Relaxed structures from a DFT study of atomic Ni adsorbed on Ni/Si-terminated NiSi(111) precovered with 13.0 Si per nm²

They can include metastable forms and reference structures, such as a clean host or a free molecule. Learned potentials proposed many of the starting structures, and made any amorphous part.

A slab (Ni43Si63), relaxed in rev-vdW-DF2 with the first 51 atoms held:
106
Lattice="12.2077 0 0 -3.6401 9.4845 0 0 0 25" pbc="T T F"
Si 10.925 0.632 6
Si 5.643 3.794 6
Si 0.36 6.955 6
Ni 10.224 2.833 6.214
Ni 4.942 5.995 6.214
Ni -0.341 9.156 6.214
Si 5.426 0.475 6.349
Si 0.144 3.637 6.349
Si 7.069 6.798 6.349
Si 1.746 1.488 6.425
Si 8.671 4.65 6.425
Si 3.389 7.811 6.425
Ni 3.874 2.291 6.56
Ni -1.409 5.453 6.56
Ni 5.516 8.614 6.56
Si 8.455 1.331 6.774
Si 3.172 4.492 6.774
Si -2.11 7.654 6.774
Ni 6.365 2.25 7.511
Ni 1.083 5.412 7.511
Ni 8.008 8.573 7.511
Ni -0.119 1.743 7.78
Ni 6.806 4.905 7.78
Ni 1.523 8.066 7.78
Si 9.998 2.662 8.517
Si 4.716 5.824 8.517
Si -0.567 8.985 8.517
Ni 2.372 1.702 8.731
Ni 9.297 4.863 8.731
Ni 4.015 8.025 8.731
Si 6.102 0.357 8.942
Si 4.499 2.505 8.866
Si 0.82 3.518 8.942
Si -0.783 5.667 8.866
Si 7.745 6.68 8.942
Si 6.142 8.828 8.866
Ni 8.229 1.16 9.077
Ni 2.947 4.321 9.077
Ni -2.336 7.483 9.077
Si 0.603 0.2 9.291
Si 7.528 3.361 9.291
Si 2.246 6.522 9.291
Ni 10.721 1.119 10.028
Ni 5.438 4.28 10.028
Ni 0.156 7.441 10.028
Ni 4.236 0.612 10.296
Ni -1.046 3.773 10.296
Ni 5.879 6.934 10.296
Si 2.147 1.531 11.033
Si 9.072 4.692 11.033
Si 3.789 7.854 11.033
Ni 6.686 0.584 11.276
Si 8.835 1.336 11.346
Ni 1.416 3.744 11.268
Ni 8.341 6.898 11.267
Si 3.559 4.515 11.352
Si -1.725 7.656 11.355
Si 5.183 2.393 11.485
Si -0.101 5.548 11.492
Si 6.841 8.704 11.49
Ni 0.389 0.009 11.651
Ni 7.307 3.171 11.656
Ni 2.021 6.332 11.665
Si -0.29 2.226 11.758
Si 6.622 5.385 11.766
Si 1.341 8.547 11.762
Ni 9.787 3.1 12.512
Ni 4.517 6.284 12.531
Ni -0.777 9.429 12.52
Ni 3.31 2.611 12.788
Ni -1.985 5.741 12.801
Ni 4.953 8.909 12.755
Si 8.212 6.517 13.648
Si 6.569 0.21 13.662
Si 1.296 3.418 13.659
Si 9.529 1.149 13.856
Ni 5.796 2.492 13.95
Si 4.219 4.351 13.874
Si -1.08 7.487 13.873
Ni 7.503 8.799 13.932
Ni -0.516 1.909 13.997
Si 8.066 3.396 14.039
Ni 6.379 5.07 14.011
Ni 0.497 5.642 13.961
Si 2.793 6.584 14.034
Ni 1.092 8.193 13.995
Si 1.165 0.23 14.065
Si 3.917 0.99 14.301
Si -1.375 4.136 14.317
Si 5.537 7.352 14.335
Si 6.35 1.429 15.927
Si 0.76 2.303 15.913
Si 1.172 4.659 15.947
Si 8.066 7.62 15.941
Si 2.219 8.569 15.949
Si 11.099 0.802 16.011
Si 7.593 5.265 15.957
Si 8.727 1.504 16.055
Si 5.617 3.841 16.064
Si 3.517 5.07 16.086
Si 0.317 7.012 16.064
Si -1.828 8.151 16.073
Si 9.42 3.807 16.239
Ni 6.031 8.579 16.226
Si 2.606 0.888 16.307
Si 4.151 7.33 16.479

A slab (Ni43Si63), relaxed in rev-vdW-DF2 with the first 51 atoms held:
106
Lattice="12.2077 0 0 -3.6401 9.4845 0 0 0 25" pbc="T T F"
Si 10.925 0.632 6
Si 5.643 3.794 6
Si 0.36 6.955 6
Ni 10.224 2.833 6.214
Ni 4.942 5.995 6.214
Ni -0.341 9.156 6.214
Si 5.426 0.475 6.349
Si 0.144 3.637 6.349
Si 7.069 6.798 6.349
Si 1.746 1.488 6.425
Si 8.671 4.65 6.425
Si 3.389 7.811 6.425
Ni 3.874 2.291 6.56
Ni -1.409 5.453 6.56
Ni 5.516 8.614 6.56
Si 8.455 1.331 6.774
Si 3.172 4.492 6.774
Si -2.11 7.654 6.774
Ni 6.365 2.25 7.511
Ni 1.083 5.412 7.511
Ni 8.008 8.573 7.511
Ni -0.119 1.743 7.78
Ni 6.806 4.905 7.78
Ni 1.523 8.066 7.78
Si 9.998 2.662 8.517
Si 4.716 5.824 8.517
Si -0.567 8.985 8.517
Ni 2.372 1.702 8.731
Ni 9.297 4.863 8.731
Ni 4.015 8.025 8.731
Si 6.102 0.357 8.942
Si 4.499 2.505 8.866
Si 0.82 3.518 8.942
Si -0.783 5.667 8.866
Si 7.745 6.68 8.942
Si 6.142 8.828 8.866
Ni 8.229 1.16 9.077
Ni 2.947 4.321 9.077
Ni -2.336 7.483 9.077
Si 0.603 0.2 9.291
Si 7.528 3.361 9.291
Si 2.246 6.522 9.291
Ni 10.721 1.119 10.028
Ni 5.438 4.28 10.028
Ni 0.156 7.441 10.028
Ni 4.236 0.612 10.296
Ni -1.046 3.773 10.296
Ni 5.879 6.934 10.296
Si 2.147 1.531 11.033
Si 9.072 4.692 11.033
Si 3.789 7.854 11.033
Ni 6.688 0.571 11.274
Ni 1.419 3.744 11.266
Ni 8.339 6.89 11.264
Si -1.725 7.673 11.343
Si 8.835 1.332 11.356
Si 3.56 4.51 11.354
Si 5.168 2.382 11.48
Si -0.08 5.552 11.47
Si 6.817 8.714 11.483
Ni 7.294 3.153 11.62
Ni 0.372 0.018 11.651
Si -0.298 2.231 11.746
Ni 2.029 6.342 11.662
Si 6.616 5.382 11.79
Si 1.338 8.553 11.793
Ni 9.786 3.115 12.519
Ni 4.503 6.269 12.527
Ni -0.784 9.432 12.52
Ni 3.291 2.606 12.783
Ni -1.951 5.753 12.751
Ni 4.944 8.922 12.822
Si 1.265 3.4 13.649
Si 8.257 6.635 13.624
Si 6.553 0.236 13.686
Si 9.514 1.183 13.863
Ni 5.734 2.471 13.928
Si 7.962 3.309 13.929
Si 4.19 4.338 13.898
Ni 0.504 5.657 13.94
Si -1.078 7.493 13.871
Ni 7.456 8.822 13.919
Si 1.145 0.23 14.044
Ni -0.531 1.883 13.958
Ni 6.386 5.027 14.025
Si 2.786 6.548 14.077
Ni 1.095 8.232 14.054
Si 3.866 1.006 14.322
Si -1.374 4.155 14.318
Si 5.582 7.306 14.303
Si 8.068 5.332 15.633
Si 0.616 2.244 15.905
Si 10.873 0.764 16.025
Si 6.43 1.575 15.95
Si 8.784 2.024 16.035
Si 0.969 4.619 15.954
Si 7.824 7.829 16.02
Si 2.232 8.691 16.006
Si 5.582 3.937 16.098
Si 3.339 4.863 16.115
Si 0.287 7.064 16.072
Si -1.948 8.107 16.051
Si 2.485 0.851 16.28
Ni 6.115 6.292 16.267
Si 3.988 7.136 16.276
Si 9.869 4.117 16.556

A slab (Ni43Si63), relaxed in rev-vdW-DF2 with the first 51 atoms held:
106
Lattice="12.2077 0 0 -3.6401 9.4845 0 0 0 25" pbc="T T F"
Si 10.925 0.632 6
Si 5.643 3.794 6
Si 0.36 6.955 6
Ni 10.224 2.833 6.214
Ni 4.942 5.995 6.214
Ni -0.341 9.156 6.214
Si 5.426 0.475 6.349
Si 0.144 3.637 6.349
Si 7.069 6.798 6.349
Si 1.746 1.488 6.425
Si 8.671 4.65 6.425
Si 3.389 7.811 6.425
Ni 3.874 2.291 6.56
Ni -1.409 5.453 6.56
Ni 5.516 8.614 6.56
Si 8.455 1.331 6.774
Si 3.172 4.492 6.774
Si -2.11 7.654 6.774
Ni 6.365 2.25 7.511
Ni 1.083 5.412 7.511
Ni 8.008 8.573 7.511
Ni -0.119 1.743 7.78
Ni 6.806 4.905 7.78
Ni 1.523 8.066 7.78
Si 9.998 2.662 8.517
Si 4.716 5.824 8.517
Si -0.567 8.985 8.517
Ni 2.372 1.702 8.731
Ni 9.297 4.863 8.731
Ni 4.015 8.025 8.731
Si 6.102 0.357 8.942
Si 4.499 2.505 8.866
Si 0.82 3.518 8.942
Si -0.783 5.667 8.866
Si 7.745 6.68 8.942
Si 6.142 8.828 8.866
Ni 8.229 1.16 9.077
Ni 2.947 4.321 9.077
Ni -2.336 7.483 9.077
Si 0.603 0.2 9.291
Si 7.528 3.361 9.291
Si 2.246 6.522 9.291
Ni 10.721 1.119 10.028
Ni 5.438 4.28 10.028
Ni 0.156 7.441 10.028
Ni 4.236 0.612 10.296
Ni -1.046 3.773 10.296
Ni 5.879 6.934 10.296
Si 2.147 1.531 11.033
Si 9.072 4.692 11.033
Si 3.789 7.854 11.033
Ni 6.688 0.579 11.281
Ni 1.423 3.736 11.259
Ni 8.331 6.902 11.28
Si -1.73 7.669 11.343
Si 8.833 1.343 11.351
Si 3.563 4.503 11.358
Si 5.194 2.39 11.476
Si -0.085 5.542 11.498
Si 6.822 8.711 11.487
Ni 2.029 6.339 11.635
Ni 0.378 0.011 11.662
Si -0.311 2.221 11.746
Ni 7.313 3.17 11.664
Si 6.618 5.387 11.771
Si 1.334 8.548 11.784
Ni 9.799 3.115 12.528
Ni 4.486 6.263 12.539
Ni -0.779 9.436 12.512
Ni 3.325 2.598 12.765
Ni -1.968 5.765 12.776
Ni 4.933 8.921 12.789
Si 1.291 3.303 13.598
Si 6.55 0.207 13.679
Si 8.229 6.551 13.672
Si 9.5 1.171 13.861
Ni 5.76 2.473 13.943
Si 4.218 4.338 13.927
Ni 0.502 5.708 13.93
Si -1.108 7.529 13.871
Ni 7.427 8.804 13.945
Si 1.146 0.284 14.05
Ni -0.537 1.887 13.983
Si 8.065 3.366 14.02
Ni 6.412 5.03 14.005
Ni 1.048 8.267 14.034
Si 2.734 6.607 14.064
Si -1.384 4.169 14.318
Si 5.581 7.316 14.292
Si 3.834 1.029 14.353
Si 1.563 4.514 15.613
Si 6.428 1.402 15.918
Si 7.63 5.391 15.916
Si 10.852 0.673 16.026
Si 5.76 3.779 16.049
Si 8.003 7.765 15.95
Si 2.103 8.552 16.043
Si 8.746 1.874 16.073
Si 0.354 2.428 16.074
Si 0.175 6.946 16.091
Si 4.079 7.241 16.141
Si -1.887 8.233 16.067
Si 2.335 1.025 16.253
Ni -0.524 4.677 16.339
Si 3.715 4.937 16.261
Si 9.506 4.084 16.522

A slab (Ni43Si63), relaxed in rev-vdW-DF2 with the first 51 atoms held:
106
Lattice="12.2077 0 0 -3.6401 9.4845 0 0 0 25" pbc="T T F"
Si 10.925 0.632 6
Si 5.643 3.794 6
Si 0.36 6.955 6
Ni 10.224 2.833 6.214
Ni 4.942 5.995 6.214
Ni -0.341 9.156 6.214
Si 5.426 0.475 6.349
Si 0.144 3.637 6.349
Si 7.069 6.798 6.349
Si 1.746 1.488 6.425
Si 8.671 4.65 6.425
Si 3.389 7.811 6.425
Ni 3.874 2.291 6.56
Ni -1.409 5.453 6.56
Ni 5.516 8.614 6.56
Si 8.455 1.331 6.774
Si 3.172 4.492 6.774
Si -2.11 7.654 6.774
Ni 6.365 2.25 7.511
Ni 1.083 5.412 7.511
Ni 8.008 8.573 7.511
Ni -0.119 1.743 7.78
Ni 6.806 4.905 7.78
Ni 1.523 8.066 7.78
Si 9.998 2.662 8.517
Si 4.716 5.824 8.517
Si -0.567 8.985 8.517
Ni 2.372 1.702 8.731
Ni 9.297 4.863 8.731
Ni 4.015 8.025 8.731
Si 6.102 0.357 8.942
Si 4.499 2.505 8.866
Si 0.82 3.518 8.942
Si -0.783 5.667 8.866
Si 7.745 6.68 8.942
Si 6.142 8.828 8.866
Ni 8.229 1.16 9.077
Ni 2.947 4.321 9.077
Ni -2.336 7.483 9.077
Si 0.603 0.2 9.291
Si 7.528 3.361 9.291
Si 2.246 6.522 9.291
Ni 10.721 1.119 10.028
Ni 5.438 4.28 10.028
Ni 0.156 7.441 10.028
Ni 4.236 0.612 10.296
Ni -1.046 3.773 10.296
Ni 5.879 6.934 10.296
Si 2.147 1.531 11.033
Si 9.072 4.692 11.033
Si 3.789 7.854 11.033
Ni 6.697 0.567 11.264
Si 8.84 1.349 11.343
Ni 1.406 3.732 11.273
Ni 8.345 6.906 11.266
Si 3.553 4.495 11.356
Si -1.723 7.672 11.353
Si 5.175 2.39 11.484
Si -0.114 5.544 11.48
Si 6.845 8.713 11.47
Ni 7.298 3.178 11.65
Ni 2.011 6.315 11.62
Ni 0.386 0.019 11.663
Si 6.627 5.392 11.746
Si -0.304 2.231 11.793
Si 1.334 8.543 11.79
Ni 9.781 3.109 12.52
Ni 4.504 6.277 12.521
Ni -0.779 9.431 12.526
Ni 3.3 2.601 12.822
Ni -1.992 5.769 12.781
Ni 4.975 8.914 12.751
Si 6.617 0.312 13.626
Si 8.191 6.563 13.649
Si 1.268 3.398 13.686
Si 9.485 1.171 13.872
Ni 5.814 2.5 13.921
Si 4.232 4.345 13.865
Ni 0.449 5.635 13.928
Si 2.678 6.471 13.929
Si -1.094 7.5 13.897
Ni 7.43 8.82 13.94
Si 8.069 3.392 14.044
Ni 6.394 5.045 13.958
Ni 1.102 8.19 14.025
Si 1.143 0.23 14.075
Ni -0.55 1.91 14.053
Si 3.942 0.985 14.301
Si -1.418 4.17 14.322
Si 5.553 7.319 14.321
Si 2.781 8.493 15.636
Si 1.149 4.738 15.949
Si 7.54 5.405 15.906
Si 6.181 1.504 16.023
Si 0.581 2.371 16.01
Si 5.589 3.926 16.025
Si 3.501 5.186 16.037
Si 7.893 7.778 15.954
Si 10.851 0.741 16.073
Si 8.616 1.784 16.052
Si 0.297 7.097 16.095
Si -1.943 8.027 16.114
Si 2.341 0.818 16.267
Si 9.412 4.012 16.283
Ni 0.827 9.454 16.266
Si 4.583 7.279 16.556
